Relaxed structures from a DFT study of the reaction GaCl3(g) → GaCl2* + Cl* (dissociative adsorption; GaCl2 goes to the Ge atom and Cl to the Si atom) at neighbouring atoms of two dimers in one row (bare Si and bare Ge) on otherwise H-covered Si(001)-2×1

They can include metastable forms and reference structures, such as a clean host or a free molecule. Learned potentials proposed many of the starting structures, and made any amorphous part.

A slab (Cl3GaGeH46Si111), relaxed in r2SCAN+rVV10 with the first 64 atoms held:
162
Lattice="15.3748 0 0 0 15.3748 0 0 0 27.5" pbc="T T F"
H 1.922 0.789 6
H 5.766 0.789 6
H 9.609 0.789 6
H 13.453 0.789 6
H 1.922 3.055 6
H 5.766 3.055 6
H 9.609 3.055 6
H 13.453 3.055 6
H 1.922 4.633 6
H 5.766 4.633 6
H 9.609 4.633 6
H 13.453 4.633 6
H 1.922 6.899 6
H 5.766 6.899 6
H 9.609 6.899 6
H 13.453 6.899 6
H 1.922 8.476 6
H 5.766 8.476 6
H 9.609 8.476 6
H 13.453 8.476 6
H 1.922 10.742 6
H 5.766 10.742 6
H 9.609 10.742 6
H 13.453 10.742 6
H 1.922 12.32 6
H 5.766 12.32 6
H 9.609 12.32 6
H 13.453 12.32 6
H 1.922 14.586 6
H 5.766 14.586 6
H 9.609 14.586 6
H 13.453 14.586 6
Si 1.922 1.922 6.968
Si 5.766 1.922 6.968
Si 9.609 1.922 6.968
Si 13.453 1.922 6.968
Si 1.922 5.766 6.968
Si 5.766 5.766 6.968
Si 9.609 5.766 6.968
Si 13.453 5.766 6.968
Si 1.922 9.609 6.968
Si 5.766 9.609 6.968
Si 9.609 9.609 6.968
Si 13.453 9.609 6.968
Si 1.922 13.453 6.968
Si 5.766 13.453 6.968
Si 9.609 13.453 6.968
Si 13.453 13.453 6.968
Si 0 1.922 8.327
Si 3.844 1.922 8.327
Si 7.687 1.922 8.327
Si 11.531 1.922 8.327
Si 0 5.766 8.327
Si 3.844 5.766 8.327
Si 7.687 5.766 8.327
Si 11.531 5.766 8.327
Si 0 9.609 8.327
Si 3.844 9.609 8.327
Si 7.687 9.609 8.327
Si 11.531 9.609 8.327
Si 0 13.453 8.327
Si 3.844 13.453 8.327
Si 7.687 13.453 8.327
Si 11.531 13.453 8.327
Si 3.873 0 9.684
Si 7.653 -0.001 9.688
Si 15.341 0 9.684
Si 3.878 3.845 9.688
Si 7.651 3.845 9.688
Si 11.556 3.846 9.689
Si 15.34 3.843 9.683
Si 3.872 7.684 9.68
Si 7.655 7.687 9.683
Si 11.573 7.682 9.677
Si 15.347 7.686 9.682
Si 3.875 11.533 9.683
Si 7.654 11.533 9.682
Si 11.572 11.537 9.678
Si 15.347 11.532 9.682
Si 11.558 15.372 9.69
Si 9.62 7.67 10.943
Si 9.615 11.545 10.944
Si 1.92 0 10.96
Si 1.92 3.843 10.958
Si 9.6 3.851 10.971
Si 1.924 7.686 10.961
Si 1.924 11.53 10.961
Si 9.602 15.372 10.974
Si 5.762 0.006 11.128
Si 13.452 0.003 11.126
Si 5.767 3.85 11.138
Si 13.45 3.841 11.123
Si 5.759 7.675 11.118
Si 13.46 7.682 11.12
Si 5.764 11.534 11.124
Si 13.458 11.536 11.121
Si 9.657 9.608 12.22
Si 1.92 1.922 12.276
Si 9.605 1.925 12.283
Si 1.918 5.763 12.274
Si 9.592 5.774 12.3
Si 1.933 9.609 12.277
Si 9.603 13.443 12.301
Si 1.919 13.453 12.275
Si 5.761 1.925 12.536
Si 13.452 1.923 12.53
Si 13.45 5.761 12.523
Si 5.742 9.599 12.503
Si 13.474 9.61 12.509
Si 5.745 13.457 12.529
Si 13.458 13.456 12.527
Si 5.762 5.773 12.55
Si 7.814 9.536 13.639
Si 11.451 9.601 13.742
Si 0.108 1.923 13.77
Si 3.728 1.924 13.774
Si 7.794 1.936 13.777
Si 11.421 1.927 13.773
Si 0.103 5.762 13.764
Si 3.723 5.767 13.775
Si 7.785 5.785 13.822
Si 11.422 5.765 13.766
Si 0.116 9.61 13.762
Si 3.735 9.601 13.786
Si 0.11 13.451 13.772
Si 3.723 13.451 13.777
Si 7.762 13.501 13.789
Si 11.433 13.46 13.779
Ge 8.447 11.469 14.87
Si 0.713 0.001 14.991
Si 3.122 0.002 14.994
Si 8.41 0.027 15.014
Si 10.819 0.007 15
Si 0.712 3.845 14.99
Si 3.121 3.845 14.995
Si 8.406 3.848 15.012
Si 10.816 3.849 14.998
Si 0.702 7.685 14.98
Si 3.105 7.681 15
Si 8.43 7.735 15.01
Si 10.837 7.697 14.976
Si 0.72 11.528 14.99
Si 3.13 11.528 15.001
Si 10.893 11.515 14.986
H 0.175 0 16.383
H 3.658 0 16.386
H 7.871 0.021 16.405
H 11.356 0.007 16.392
H 0.171 3.845 16.381
H 3.657 3.845 16.387
H 7.878 3.827 16.408
H 11.359 3.849 16.387
H 0.157 7.689 16.369
H 3.61 7.67 16.397
H 11.386 7.71 16.36
H 0.177 11.524 16.38
H 3.665 11.534 16.393
H 11.342 11.495 16.406
Cl 7.596 11.035 16.932
Ga 7.796 8.423 17.215
Cl 5.833 8.139 18.052
Cl 9.345 8.47 18.715

A slab (Cl3GaGeH46Si111), relaxed in r2SCAN+rVV10 with the first 64 atoms held:
162
Lattice="15.3748 0 0 0 15.3748 0 0 0 27.5" pbc="T T F"
H 1.922 0.789 6
H 5.766 0.789 6
H 9.609 0.789 6
H 13.453 0.789 6
H 1.922 3.055 6
H 5.766 3.055 6
H 9.609 3.055 6
H 13.453 3.055 6
H 1.922 4.633 6
H 5.766 4.633 6
H 9.609 4.633 6
H 13.453 4.633 6
H 1.922 6.899 6
H 5.766 6.899 6
H 9.609 6.899 6
H 13.453 6.899 6
H 1.922 8.476 6
H 5.766 8.476 6
H 9.609 8.476 6
H 13.453 8.476 6
H 1.922 10.742 6
H 5.766 10.742 6
H 9.609 10.742 6
H 13.453 10.742 6
H 1.922 12.32 6
H 5.766 12.32 6
H 9.609 12.32 6
H 13.453 12.32 6
H 1.922 14.586 6
H 5.766 14.586 6
H 9.609 14.586 6
H 13.453 14.586 6
Si 1.922 1.922 6.968
Si 5.766 1.922 6.968
Si 9.609 1.922 6.968
Si 13.453 1.922 6.968
Si 1.922 5.766 6.968
Si 5.766 5.766 6.968
Si 9.609 5.766 6.968
Si 13.453 5.766 6.968
Si 1.922 9.609 6.968
Si 5.766 9.609 6.968
Si 9.609 9.609 6.968
Si 13.453 9.609 6.968
Si 1.922 13.453 6.968
Si 5.766 13.453 6.968
Si 9.609 13.453 6.968
Si 13.453 13.453 6.968
Si 0 1.922 8.327
Si 3.844 1.922 8.327
Si 7.687 1.922 8.327
Si 11.531 1.922 8.327
Si 0 5.766 8.327
Si 3.844 5.766 8.327
Si 7.687 5.766 8.327
Si 11.531 5.766 8.327
Si 0 9.609 8.327
Si 3.844 9.609 8.327
Si 7.687 9.609 8.327
Si 11.531 9.609 8.327
Si 0 13.453 8.327
Si 3.844 13.453 8.327
Si 7.687 13.453 8.327
Si 11.531 13.453 8.327
Si 3.877 -0.001 9.687
Si 7.653 -0.001 9.688
Si 15.341 0.001 9.683
Si 3.875 3.844 9.685
Si 7.653 3.845 9.687
Si 11.56 3.846 9.689
Si 15.341 3.844 9.685
Si 3.875 7.685 9.682
Si 7.655 7.686 9.683
Si 11.573 7.682 9.677
Si 15.348 7.686 9.682
Si 3.873 11.534 9.682
Si 7.653 11.532 9.683
Si 11.569 11.535 9.681
Si 15.345 11.532 9.683
Si 11.558 15.373 9.689
Si 9.619 7.676 10.943
Si 9.613 11.543 10.949
Si 1.92 0.002 10.958
Si 1.92 3.844 10.96
Si 9.603 3.847 10.969
Si 1.925 7.688 10.96
Si 1.922 11.532 10.961
Si 9.602 15.37 10.971
Si 13.451 0.003 11.122
Si 5.763 3.842 11.129
Si 13.452 3.843 11.127
Si 5.763 7.683 11.122
Si 13.46 7.682 11.119
Si 5.761 11.538 11.122
Si 13.456 11.533 11.123
Si 5.767 15.373 11.135
Si 9.648 9.606 12.232
Si 1.92 1.922 12.275
Si 9.606 1.922 12.281
Si 1.921 5.766 12.276
Si 9.606 5.775 12.29
Si 1.931 9.609 12.277
Si 9.595 13.445 12.298
Si 1.917 13.456 12.273
Si 5.762 1.922 12.534
Si 13.452 1.922 12.529
Si 5.754 5.765 12.531
Si 13.457 5.765 12.529
Si 5.747 9.612 12.508
Si 13.47 9.603 12.513
Si 5.757 13.449 12.543
Si 13.451 13.458 12.521
Si 7.812 9.611 13.666
Si 11.445 9.605 13.746
Si 0.108 1.922 13.769
Si 3.729 1.921 13.773
Si 7.794 1.925 13.775
Si 11.421 1.92 13.772
Si 0.111 5.767 13.772
Si 3.728 5.768 13.775
Si 7.778 5.754 13.787
Si 11.428 5.764 13.774
Si 0.114 9.607 13.763
Si 3.735 9.615 13.784
Si 0.103 13.456 13.764
Si 3.722 13.452 13.773
Si 7.781 13.46 13.805
Si 11.425 13.456 13.768
Si 8.425 7.724 14.9
Si 0.713 0 14.99
Si 3.121 0 14.993
Si 8.405 0.011 15.009
Si 10.815 -0.001 14.997
Si 0.715 3.844 14.99
Si 3.124 3.844 14.992
Si 8.41 3.839 15.006
Si 10.818 3.843 14.995
Si 0.721 7.69 14.991
Si 3.13 7.69 15
Si 10.832 7.696 14.981
Si 0.703 11.532 14.981
Si 3.107 11.537 14.996
Ge 8.426 11.484 15.03
Si 10.874 11.519 14.978
H 0.173 0 16.381
H 3.657 0 16.386
H 7.873 0.02 16.403
H 11.355 0 16.388
H 0.177 3.843 16.382
H 3.66 3.844 16.385
H 7.873 3.838 16.398
H 11.355 3.844 16.388
H 0.178 7.692 16.381
H 3.666 7.686 16.392
H 11.303 7.712 16.395
H 0.161 11.529 16.371
H 3.616 11.55 16.393
H 11.417 11.509 16.365
Cl 7.627 8 16.847
Ga 7.789 10.871 17.275
Cl 5.811 10.941 18.102
Cl 9.328 10.659 18.758
